Relaxed surfaces of La3Ni4 (Cmcm)

Miller indices refer to the conventional cell with roughly a = 4.5 Å, b = 9.5 Å, c = 13.8 Å. A slab's termination, or an adsorbate's site, needn't be the most stable one. Unless it was free, the lattice is the bulk crystal's, which may come from another functional.

A (001) slab (12 La and 16 Ni atoms), relaxed in r2SCAN+rVV10:
28
Lattice="4.3371 0 0 0 9.2841 0 0 0 29.3345" pbc="T T F"
La 2.169 3.611 8.326
La 0 0.504 8.981
La 0 6.307 9.803
Ni 0 3.326 10.019
Ni 2.169 1.752 10.405
Ni 2.169 8.507 10.413
Ni 2.169 4.229 10.922
Ni 0 8.706 11.497
Ni 0 4.747 12.144
La 0 2.057 12.426
Ni 2.169 0.144 12.614
La 2.169 6.662 12.577
Ni 0 5.66 14.436
La 2.169 3.917 14.656
La 0 8.559 14.679
Ni 2.169 1.018 14.899
Ni 0 4.786 16.721
La 0 2.02 16.758
La 2.169 6.699 16.909
Ni 2.169 0.105 17.191
Ni 2.169 4.064 17.838
Ni 0 8.871 18.412
Ni 0 3.865 18.922
Ni 0 6.394 18.929
Ni 2.169 7.968 19.316
La 2.169 1.665 19.531
La 2.169 5.147 20.353
La 0 8.253 21.008

A (001) slab (6 La and 8 Ni atoms), relaxed in r2SCAN+rVV10 with the first 5 atoms held:
14
Lattice="4.3371 0 0 2.1685 4.6421 0 0 0 27.2545" pbc="T T F"
Ni 0 0 11.244
Ni 2.169 0.438 12.393
La 4.337 2.381 12.587
Ni 2.169 1.499 14.667
La 2.169 4.285 14.667
La 4.337 0.006 7.532
Ni 4.337 3.091 8.113
La 2.169 2.075 9.762
Ni 4.337 4.174 10.171
La 4.337 2.385 16.801
Ni 2.169 0.555 16.92
Ni 2.169 4.504 18.171
Ni 4.337 3.896 18.966
La 2.169 1.889 19.673

A (010) slab (18 La and 24 Ni atoms), relaxed in r2SCAN+rVV10:
42
Lattice="4.3371 0 0 0 13.6945 0 0 0 29.6853" pbc="T T F"
La 0 8.062 8.041
La 0 12.48 8.041
Ni 2.169 10.271 8.943
La 0 3.424 9.727
Ni 2.169 7.952 9.753
Ni 2.169 12.59 9.753
Ni 0 0.032 10.243
Ni 0 6.816 10.243
Ni 2.169 1.177 10.558
Ni 2.169 5.67 10.558
La 0 10.271 10.652
Ni 2.169 3.424 11.591
La 2.169 8.161 12.492
La 2.169 12.38 12.492
La 0 1.352 12.565
La 0 5.495 12.565
Ni 0 10.271 13.389
La 2.169 3.424 14.435
Ni 0 8.005 14.428
Ni 0 12.536 14.428
Ni 2.169 0 14.843
Ni 2.169 6.847 14.843
Ni 0 1.158 15.257
Ni 0 5.689 15.257
La 2.169 10.271 15.25
Ni 0 3.424 16.297
La 0 8.2 17.12
La 0 12.342 17.12
La 2.169 1.314 17.193
La 2.169 5.533 17.193
Ni 2.169 10.271 18.095
La 0 3.424 19.033
Ni 2.169 8.025 19.127
Ni 2.169 12.517 19.127
Ni 0 6.879 19.442
Ni 0 13.663 19.442
Ni 2.169 1.104 19.933
Ni 2.169 5.743 19.933
La 0 10.271 19.958
Ni 2.169 3.424 20.743
La 0 1.214 21.644
La 0 5.633 21.644

A (021) slab (36 La and 48 Ni atoms), relaxed in r2SCAN+rVV10:
84
Lattice="8.6741 0 0 2.1685 14.4599 0 0 0 28.829" pbc="T T F"
La 4.337 14.332 8.233
La 8.671 14.277 8.236
Ni 2.167 7.907 8.296
La 6.499 4.222 8.647
La 2.164 4.484 8.663
Ni 4.182 6.919 9.021
Ni 8.83 6.931 9.042
La 4.141 10.118 9.148
La 8.861 10.096 9.156
Ni 2.175 12.211 9.706
Ni 6.487 12.196 9.768
Ni 4.329 0.168 9.895
Ni 8.68 0.188 9.889
Ni 4.342 2.581 9.97
Ni 8.666 2.593 9.976
Ni 6.504 1.439 10.093
Ni 2.167 1.483 10.087
La 6.494 7.541 10.347
Ni 4.403 5.043 10.384
Ni 8.597 5.048 10.384
La 2.178 7.494 10.795
Ni 6.503 10.252 11.188
Ni 2.164 10.359 11.346
La 4.332 12.76 11.395
La 8.675 12.763 11.369
La 2.165 3.514 11.929
La 6.504 3.489 11.924
Ni 4.353 9.489 12.087
Ni 8.649 9.517 12.14
La 4.328 0.904 12.571
La 8.68 0.91 12.572
La 4.398 6.119 13.012
La 8.606 6.14 13.013
Ni 6.51 8.526 12.952
Ni 2.146 8.65 13.161
La 6.55 11.445 13.836
La 2.123 11.446 13.929
Ni 8.668 13.685 14.029
Ni 4.346 13.688 14.075
Ni 2.17 1.726 14.344
Ni 6.504 1.734 14.361
Ni 4.336 2.981 14.413
Ni 8.675 2.979 14.416
Ni 2.168 4.235 14.485
Ni 6.507 4.227 14.468
Ni 2.159 6.733 14.754
Ni 6.512 6.736 14.8
La 4.382 8.975 14.9
La 8.63 8.976 14.993
Ni 4.36 11.771 15.668
La 6.573 14.281 15.816
La 10.782 14.302 15.817
Ni 8.669 11.894 15.877
La 4.332 5.051 16.257
La 8.683 5.057 16.258
Ni 2.152 10.931 16.742
Ni 6.531 10.904 16.689
La 2.172 2.447 16.9
La 6.507 2.472 16.905
La 2.174 7.661 17.434
La 6.505 7.658 17.46
Ni 4.342 10.061 17.483
Ni 8.676 10.169 17.641
La 4.327 12.927 18.034
Ni 4.414 0.913 18.445
Ni 8.608 0.918 18.446
La 8.685 12.88 18.482
Ni 2.17 4.478 18.742
Ni 6.507 4.522 18.736
Ni 4.345 3.368 18.853
Ni 8.669 3.38 18.859
Ni 4.331 5.773 18.94
Ni 8.682 5.793 18.934
Ni 4.331 8.21 19.124
Ni 8.692 8.225 19.061
La 2.364 10.302 19.681
La 6.319 10.325 19.673
Ni 2.324 13.502 19.808
Ni 6.349 13.49 19.787
La 2.173 1.477 20.166
La 6.512 1.739 20.182
Ni 4.338 12.514 20.534
La 2.169 6.089 20.596
La 6.508 6.144 20.593
